Relaxed structures: C2/m Ti8Se3(001) on Fm-3m TaN(100)

2 cells of Ti8Se3(001) on 9 of TaN(100), with [010] along [01-3]; the film is strained by +4.1% and −4.6% in the plane and +0.5% along its normal. The learned potential PET-MAD placed the film on the substrate, for up to three pairs of terminations. DFT then relaxed up to 6 Å on each side of the interface, with the rest of the substrate held and the rest of the film rigid, and the same atoms of each slab alone.

The slab of Fm-3m TaN(100) alone (54 N and 54 Ta atoms), relaxed in r2SCAN+rVV10:
108
Lattice="3.1032 6.2063 0 -12.4126 3.1032 0 0 0 25.6" pbc="T T F"
N -9.587 3.003 7.037
N -6.484 3.003 7.037
N -3.381 3.003 7.037
N -0.277 3.003 7.037
N -9.587 6.106 7.037
N -6.484 6.106 7.037
N -3.381 6.106 7.037
N -0.277 6.106 7.037
N 2.826 6.106 7.037
Ta -4.934 1.448 7.399
Ta -1.831 1.448 7.399
Ta -11.14 4.551 7.399
Ta -8.037 4.551 7.399
Ta -4.934 4.551 7.399
Ta -1.831 4.551 7.399
Ta 1.272 4.551 7.399
Ta -8.037 7.654 7.399
Ta -4.934 7.654 7.399
Ta -9.547 3.025 9.324
Ta -6.444 3.025 9.324
Ta -3.341 3.025 9.324
Ta -0.238 3.025 9.324
Ta -9.547 6.128 9.324
Ta -6.444 6.128 9.324
Ta -3.341 6.128 9.324
Ta -0.238 6.128 9.324
Ta 2.865 6.128 9.324
N -4.892 1.476 9.575
N -1.789 1.476 9.575
N -11.098 4.58 9.575
N -7.995 4.58 9.575
N -4.892 4.579 9.575
N -1.789 4.579 9.575
N 1.314 4.579 9.575
N -7.995 7.683 9.575
N -4.892 7.683 9.575
N -9.61 3.011 11.579
N -6.507 3.011 11.579
N -3.404 3.011 11.579
N -0.301 3.011 11.579
N -9.61 6.114 11.579
N -6.507 6.114 11.579
N -3.404 6.114 11.579
N -0.301 6.114 11.579
N 2.802 6.114 11.579
Ta -4.947 1.462 11.79
Ta -1.844 1.462 11.79
Ta -11.154 4.565 11.79
Ta -8.05 4.565 11.79
Ta -4.947 4.565 11.79
Ta -1.844 4.565 11.79
Ta 1.259 4.565 11.79
Ta -8.05 7.668 11.79
Ta -4.947 7.668 11.79
Ta -0.017 0.139 13.754
Ta -9.327 3.24 13.755
Ta -6.227 3.245 13.754
Ta -3.12 3.242 13.755
Ta -0.017 3.24 13.754
Ta -9.33 6.348 13.755
Ta -6.223 6.345 13.754
Ta -3.12 6.343 13.755
Ta -0.021 6.348 13.755
N -4.682 1.689 14.047
N -1.575 1.684 14.048
N -10.884 4.787 14.047
N -7.785 4.792 14.047
N -4.678 4.787 14.047
N -1.573 4.787 14.048
N 1.524 4.792 14.047
N -7.782 7.89 14.048
N -4.677 7.89 14.047
N -0.099 0.061 16.028
N -9.409 3.163 16.031
N -6.317 3.173 16.027
N -3.202 3.165 16.032
N -0.099 3.165 16.029
N -9.42 6.272 16.03
N -6.304 6.272 16.029
N -3.205 6.263 16.029
N -0.108 6.279 16.031
Ta -4.763 1.622 16.247
Ta -1.65 1.615 16.249
Ta -10.963 4.718 16.248
Ta -7.859 4.727 16.247
Ta -4.76 4.716 16.248
Ta -1.649 4.721 16.249
Ta 1.448 4.725 16.247
Ta -7.862 7.82 16.248
Ta -4.75 7.823 16.248
Ta -0.045 0.117 18.178
Ta -9.362 3.213 18.178
Ta -6.254 3.212 18.179
Ta -3.145 3.218 18.179
Ta -0.056 3.213 18.179
Ta -9.355 6.317 18.179
Ta -6.254 6.323 18.178
Ta -3.152 6.313 18.178
Ta -0.049 6.317 18.18
N -4.706 1.664 18.562
N -1.606 1.658 18.569
N -10.912 4.77 18.565
N -7.809 4.764 18.563
N -4.708 4.764 18.562
N -1.602 4.767 18.572
N 1.499 4.765 18.558
N -7.812 7.869 18.568
N -4.705 7.868 18.565

The strained slab of C2/m Ti8Se3(001) alone (24 Se and 64 Ti atoms), relaxed in r2SCAN+rVV10:
88
Lattice="3.1032 6.2063 0 -12.4126 3.1032 0 0 0 28.8" pbc="T T F"
Se -8.175 2.458 6.727
Se -6.624 5.561 6.724
Se -4.433 2.811 7.004
Ti -9.124 4.795 6.992
Se -2.882 5.909 7.002
Ti -7.569 7.9 6.993
Ti -2.234 1.867 7.662
Ti -11.884 4.074 7.731
Ti -0.677 4.989 7.659
Ti -10.327 7.187 7.731
Ti -6.412 3.605 8.45
Ti -4.86 6.709 8.451
Ti -3.181 4.145 8.866
Ti -1.631 7.251 8.861
Ti -9.293 2.872 9.08
Ti -7.741 5.975 9.078
Ti -0.195 2.957 9.335
Se -10.174 5.183 9.328
Ti 1.363 6.058 9.349
Se -8.62 8.285 9.334
Se -4.821 2.991 10.55
Se -3.268 6.096 10.549
Ti -2.38 1.978 10.601
Ti -0.832 5.079 10.603
Ti -7.24 2.204 10.826
Ti -5.686 5.306 10.824
Ti -11.825 3.947 11.057
Ti -10.27 7.048 11.056
Ti -8.517 4.515 11.358
Ti -6.965 7.616 11.358
Ti -3.095 4.118 12.09
Ti -1.543 7.221 12.09
Ti -0.446 3.054 12.52
Ti 1.106 6.157 12.52
Se -10.484 5.205 12.856
Se -8.933 8.308 12.856
Se -8.456 2.587 13.11
Se -6.905 5.69 13.11
Ti -5.848 3.39 13.182
Ti -4.297 6.493 13.182
Ti -2.811 2.14 14.033
Ti -1.259 5.243 14.033
Ti 0.356 0.848 14.638
Ti 1.907 3.951 14.638
Se -3.772 4.424 14.602
Se -2.221 7.527 14.602
Ti -8.767 4.585 14.701
Ti -7.215 7.688 14.701
Se -0.622 3.099 15.21
Se 0.93 6.202 15.21
Ti -7.585 2.21 15.61
Ti -6.034 5.313 15.61
Ti -4.773 2.934 16.526
Ti -3.222 6.037 16.526
Ti -10.015 3.232 16.803
Ti -8.464 6.336 16.803
Ti 1.142 2.462 17.021
Ti 2.693 5.565 17.021
Ti -1.736 1.685 17.139
Ti -0.184 4.788 17.139
Ti -7.23 3.934 17.651
Se -2.645 3.949 17.741
Ti -5.679 7.037 17.651
Se -1.093 7.052 17.741
Se -9.457 4.829 18.73
Se -7.906 7.932 18.73
Ti -6.455 1.73 18.83
Ti -4.904 4.833 18.83
Ti -0.789 3.283 19.443
Ti -11.901 4 19.433
Ti 0.762 6.386 19.443
Ti -10.35 7.104 19.433
Ti -3.665 2.528 19.613
Ti -2.114 5.631 19.613
Ti -8.896 2.646 19.981
Ti -7.345 5.749 19.981
Ti -5.97 3.362 20.925
Ti -4.419 6.465 20.925
Se 0.829 2.648 21.486
Se 2.381 5.752 21.486
Ti -1.767 1.921 21.564
Ti -0.216 5.024 21.564
Ti -3.14 4.227 21.721
Ti -1.588 7.33 21.721
Ti -10.673 3.42 21.889
Ti -9.122 6.523 21.889
Se -8.18 4.16 22.017
Se -6.628 7.263 22.017

The interface (54 N, 24 Se, 54 Ta and 64 Ti atoms), relaxed in r2SCAN+rVV10:
196
Lattice="3.1032 6.2063 0 -12.4126 3.1032 0 0 0 43.2" pbc="T T F"
N -9.587 3.003 7.236
N -6.484 3.003 7.236
N -3.381 3.003 7.236
N -0.277 3.003 7.236
N -9.587 6.106 7.236
N -6.484 6.106 7.236
N -3.381 6.106 7.236
N -0.277 6.106 7.236
N 2.826 6.106 7.236
Ta -4.934 1.448 7.597
Ta -1.831 1.448 7.597
Ta -11.14 4.551 7.597
Ta -8.037 4.551 7.597
Ta -4.934 4.551 7.597
Ta -1.831 4.551 7.597
Ta 1.272 4.551 7.597
Ta -8.037 7.654 7.597
Ta -4.934 7.654 7.597
Ta -9.547 3.025 9.522
Ta -6.444 3.025 9.522
Ta -3.341 3.025 9.522
Ta -0.238 3.025 9.522
Ta -9.547 6.128 9.522
Ta -6.444 6.128 9.522
Ta -3.341 6.128 9.522
Ta -0.238 6.128 9.522
Ta 2.865 6.128 9.522
N -4.892 1.476 9.773
N -1.789 1.476 9.773
N -11.098 4.58 9.773
N -7.995 4.58 9.773
N -4.892 4.579 9.773
N -1.789 4.579 9.773
N 1.314 4.579 9.773
N -7.995 7.683 9.773
N -4.892 7.683 9.773
N -9.61 3.011 11.777
N -6.507 3.011 11.777
N -3.404 3.011 11.777
N -0.301 3.011 11.777
N -9.61 6.114 11.777
N -6.507 6.114 11.777
N -3.404 6.114 11.777
N -0.301 6.114 11.777
N 2.802 6.114 11.777
Ta -4.947 1.462 11.988
Ta -1.844 1.462 11.988
Ta -11.154 4.565 11.988
Ta -8.05 4.565 11.988
Ta -4.947 4.565 11.988
Ta -1.844 4.565 11.988
Ta 1.259 4.565 11.988
Ta -8.05 7.668 11.988
Ta -4.947 7.668 11.988
Ta -0.034 3.237 13.945
Ta -3.12 3.261 13.947
Ta -0.031 0.146 13.964
Ta -6.237 3.246 13.957
Ta -9.345 3.27 13.958
Ta -6.246 6.348 13.956
Ta -3.125 6.345 13.971
Ta -0.016 6.347 13.955
Ta -9.33 6.352 13.957
N -4.682 1.689 14.25
N -4.694 4.791 14.231
N 1.517 4.788 14.233
N -4.699 7.902 14.206
N -1.594 1.683 14.281
N -10.889 4.798 14.253
N -7.804 4.79 14.278
N -1.576 4.803 14.252
N -7.798 7.9 14.255
N -0.042 0.095 16.22
N -6.368 3.15 16.208
N -3.171 3.241 16.174
N -0.123 3.18 16.182
N -6.288 6.195 16.185
N -3.174 6.273 16.223
N -9.404 3.283 16.322
N -9.335 6.296 16.32
N -0.127 6.32 16.343
Ta -4.756 1.717 16.447
Ta 1.422 4.7 16.448
Ta -10.971 4.857 16.446
Ta -4.884 7.802 16.359
Ta -1.695 1.589 16.47
Ta -7.797 4.748 16.531
Ta -4.778 4.691 16.456
Ta -1.553 4.703 16.469
Ta -7.764 7.807 16.454
Ta -3.053 3.136 18.345
Ta -0.099 0.075 18.384
Ta -3.219 6.644 18.386
Ta -0.167 2.979 18.479
Ta -6.144 3.497 18.467
Ta -6.266 6.513 18.476
N -4.624 8.093 18.467
N -4.61 1.672 18.603
N -10.9 4.63 18.599
N -4.496 4.956 18.602
Ta 0.136 5.912 18.617
Ta -9.687 6.466 18.568
N -7.944 7.829 18.632
Ta -9.369 3.08 18.659
N -1.728 4.784 18.673
N -7.921 4.891 18.68
N -1.763 1.481 18.851
N 1.958 5.138 19.776
Ti -3.139 4.894 20.413
Ti -4.459 2.016 20.577
Ti -10.893 4.458 20.689
Ti -8.501 7.9 20.695
Ti -7.956 5.005 20.754
Ti -1.211 0.737 20.886
Ti 0.813 3.992 20.95
Se -5.547 4.218 21.097
Se -3.78 7.336 21.061
Se -0.632 6.026 21.549
Ti -9.095 2.374 21.634
Se -2.201 2.951 21.603
Ti -4.773 5.921 22.896
Ti -9.952 6.084 22.912
Ti -6.363 2.869 22.986
Ti -11.488 3.062 23.064
Ti -0.349 2.314 23.29
Ti 1.16 5.409 23.359
Ti -3.282 1.527 23.466
Ti -1.707 4.635 23.464
Ti -7.24 6.789 23.614
Ti -8.654 3.939 23.814
Se -4.188 3.79 24.109
Se -2.643 6.884 24.112
Se -9.361 7.763 24.947
Se -10.931 4.696 24.983
Ti -4.958 7.819 25.071
Ti -6.391 4.734 25.213
Ti -0.985 0.724 25.654
Ti 0.554 3.835 25.652
Ti -2.324 3.062 25.772
Ti -0.772 6.166 25.772
Ti -5.139 2.291 25.993
Ti -3.587 5.394 25.993
Ti -8.832 5.696 26.277
Ti -7.28 8.799 26.277
Ti -7.567 3.317 27.19
Ti -6.016 6.42 27.19
Se -0.567 2.432 27.586
Se 0.985 5.535 27.586
Ti -4.836 4.047 28.097
Ti -3.284 7.15 28.097
Ti -3.096 1.581 28.155
Se -9.828 4.208 28.198
Ti -1.544 4.684 28.155
Se -8.277 7.311 28.198
Ti 0.073 0.286 28.763
Ti 1.625 3.389 28.763
Ti -7.751 5.246 29.621
Ti -6.199 8.349 29.621
Se -6.695 2.947 29.686
Se -5.143 6.05 29.686
Se -3.116 3.422 29.939
Se -1.565 6.525 29.939
Ti -0.745 2.471 30.275
Ti 0.806 5.574 30.275
Ti -10.514 4.523 30.708
Ti -8.963 7.626 30.708
Ti -5.087 4.119 31.405
Ti -3.535 7.222 31.405
Ti -3.303 1.565 31.754
Ti -1.752 4.669 31.754
Ti -7.935 3.372 31.976
Ti -6.383 6.475 31.976
Ti -0.452 0.485 32.101
Ti 1.1 3.589 32.101
Se -8.822 5.679 32.267
Se -7.27 8.782 32.267
Se -3.452 3.458 33.447
Se -1.901 6.561 33.447
Ti -0.954 2.574 33.534
Ti 0.598 5.677 33.534
Ti -5.903 2.665 33.682
Ti -4.352 5.768 33.682
Ti -10.527 4.544 33.935
Ti -8.975 7.647 33.935
Ti -7.234 5.072 34.374
Ti -5.683 8.175 34.374
Ti -3.346 1.485 35.076
Ti -1.794 4.588 35.076
Ti -0.62 0.625 35.266
Ti 0.932 3.728 35.266
Se -10.809 2.776 35.773
Ti -4.562 3.862 35.775
Se -9.257 5.88 35.773
Ti -3.01 6.965 35.775
Se -7.027 3.098 36.013
Se -5.476 6.201 36.013

The strained slab of C2/m Ti8Se3(001) alone (24 Se and 64 Ti atoms), relaxed in r2SCAN+rVV10:
88
Lattice="3.1032 6.2063 0 -12.4126 3.1032 0 0 0 28.8" pbc="T T F"
Se -5.66 4.264 6.722
Se -4.108 7.367 6.722
Ti -4.717 1.923 6.873
Ti -3.166 5.026 6.873
Ti -10.727 4.244 7.112
Ti -9.175 7.348 7.112
Ti -1.181 0.37 7.152
Ti 0.37 3.473 7.152
Se -2.257 2.718 7.341
Se -0.705 5.821 7.341
Ti -7.887 5.05 7.877
Ti -6.335 8.153 7.877
Ti -6.511 2.69 8.783
Ti -4.959 5.793 8.783
Ti -10.154 5.917 9.166
Ti -8.603 9.021 9.166
Ti -3.507 1.364 9.337
Ti -0.596 2.086 9.311
Ti -1.955 4.467 9.337
Ti 0.956 5.189 9.311
Ti -8.919 3.598 9.927
Ti -7.367 6.701 9.927
Se -4.398 3.62 10.067
Se -2.846 6.723 10.067
Se -11.201 4.511 11.071
Se -9.649 7.614 11.071
Ti -6.641 4.515 11.163
Ti -5.09 7.619 11.163
Ti -1.25 0.56 11.679
Ti 0.301 3.663 11.679
Ti -2.556 2.882 11.774
Ti -1.004 5.985 11.774
Ti -5.371 2.111 11.995
Ti -3.82 5.214 11.995
Ti -9.064 5.516 12.28
Ti -7.512 8.619 12.28
Ti -7.799 3.136 13.193
Ti -6.248 6.239 13.193
Se -0.799 2.251 13.588
Se 0.752 5.354 13.588
Ti -5.068 3.867 14.1
Ti -3.516 6.97 14.1
Ti -3.328 1.4 14.158
Se -10.061 4.027 14.201
Ti -1.776 4.504 14.158
Se -8.509 7.131 14.201
Ti -0.159 0.105 14.765
Ti 1.392 3.208 14.765
Ti -7.983 5.066 15.623
Ti -6.431 8.169 15.623
Se -6.927 2.767 15.689
Se -5.375 5.87 15.689
Se -3.349 3.242 15.942
Se -1.797 6.345 15.942
Ti -0.977 2.291 16.277
Ti 0.574 5.394 16.277
Ti -10.746 4.343 16.711
Ti -9.195 7.446 16.711
Ti -5.319 3.939 17.407
Ti -3.767 7.042 17.407
Ti -3.535 1.385 17.757
Ti -1.984 4.488 17.757
Ti -8.167 3.191 17.978
Ti -6.615 6.295 17.978
Ti -0.684 0.305 18.104
Ti 0.867 3.408 18.104
Se -9.054 5.498 18.269
Se -7.502 8.602 18.269
Se -3.684 3.278 19.449
Se -2.133 6.381 19.449
Ti -1.186 2.394 19.536
Ti 0.365 5.497 19.536
Ti -6.135 2.485 19.685
Ti -4.584 5.588 19.685
Ti -10.759 4.364 19.938
Ti -9.207 7.467 19.938
Ti -7.466 4.891 20.377
Ti -5.915 7.994 20.377
Ti -3.578 1.305 21.078
Ti -2.026 4.408 21.078
Ti -0.852 0.445 21.268
Ti 0.7 3.548 21.268
Ti -4.794 3.681 21.778
Se -9.489 5.699 21.776
Ti -3.243 6.785 21.778
Se -7.938 8.802 21.776
Se -7.26 2.917 22.015
Se -5.708 6.02 22.015

The strained slab of C2/m Ti8Se3(001) alone (24 Se and 64 Ti atoms), relaxed in r2SCAN+rVV10:
88
Lattice="3.1032 6.2063 0 -12.4126 3.1032 0 0 0 30.24" pbc="T T F"
Se -5.306 3.175 6.908
Se -3.754 6.278 6.908
Ti -2.855 3.998 7.422
Ti -1.303 7.102 7.422
Se -2.05 1.783 8.287
Ti 0.425 2.596 8.325
Se -0.499 4.886 8.287
Ti 1.976 5.698 8.325
Ti -7.012 1.947 8.634
Ti -5.46 5.05 8.634
Ti -8.545 4.242 8.771
Ti -6.992 7.346 8.771
Se -11.139 3.455 8.892
Se -9.587 6.558 8.891
Ti -4.265 2.688 9.412
Ti -2.713 5.79 9.412
Ti -1.447 3.43 10.312
Ti 0.105 6.533 10.312
Ti -6.689 3.647 10.711
Ti -5.138 6.75 10.711
Ti -9.557 2.888 10.888
Ti -10.894 5.251 10.88
Ti -8.005 5.991 10.888
Ti -9.343 8.354 10.88
Ti -3.916 4.401 11.502
Ti -2.364 7.504 11.502
Se -0.914 1.298 11.622
Se 0.637 4.401 11.622
Se -7.716 2.216 12.586
Se -6.164 5.319 12.586
Ti -3.153 2.171 12.718
Ti -1.601 5.274 12.718
Ti -8.633 4.472 13.223
Ti -7.081 7.575 13.223
Ti -11.504 3.691 13.343
Ti -9.952 6.794 13.343
Ti -0.355 2.919 13.564
Ti 1.197 6.023 13.564
Ti -5.599 3.221 13.849
Ti -4.047 6.324 13.849
Ti -2.783 3.945 14.762
Ti -1.231 7.048 14.762
Se -9.747 3.06 15.158
Se -8.195 6.163 15.158
Ti -1.603 1.572 15.669
Ti -0.051 4.675 15.669
Ti -10.724 5.312 15.727
Ti -9.172 8.416 15.727
Se -6.596 1.733 15.77
Se -5.044 4.836 15.77
Ti -7.555 4.017 16.334
Ti -6.004 7.12 16.334
Ti -4.518 2.772 17.192
Ti -2.966 5.875 17.192
Se -1.91 3.576 17.258
Se -0.359 6.679 17.258
Se 0.116 0.947 17.511
Se 1.668 4.051 17.511
Ti -9.925 3.1 17.846
Ti -8.373 6.203 17.846
Ti -7.293 2.05 18.234
Ti -5.741 5.153 18.234
Ti -1.84 1.647 19.026
Ti -0.289 4.75 19.026
Ti -10.929 5.322 19.347
Ti -9.377 8.426 19.347
Ti -3.137 3.997 19.546
Ti -1.585 7.1 19.546
Ti -8.093 4.21 19.679
Ti -6.542 7.313 19.679
Se -5.612 3.196 19.755
Se -4.06 6.299 19.755
Se -0.188 1.033 21.078
Ti -10.134 3.182 21.115
Se 1.363 4.136 21.078
Ti -8.582 6.285 21.115
Ti -1.12 3.346 21.288
Ti 0.432 6.449 21.288
Ti -7.28 2.004 21.458
Ti -5.729 5.107 21.458
Ti -4.014 2.62 21.749
Ti -2.463 5.723 21.749
Ti -10.764 5.225 22.571
Ti -9.212 8.328 22.571
Ti -8.202 4.241 22.796
Ti -6.651 7.344 22.796
Se -5.92 3.255 23.292
Se -4.368 6.358 23.292
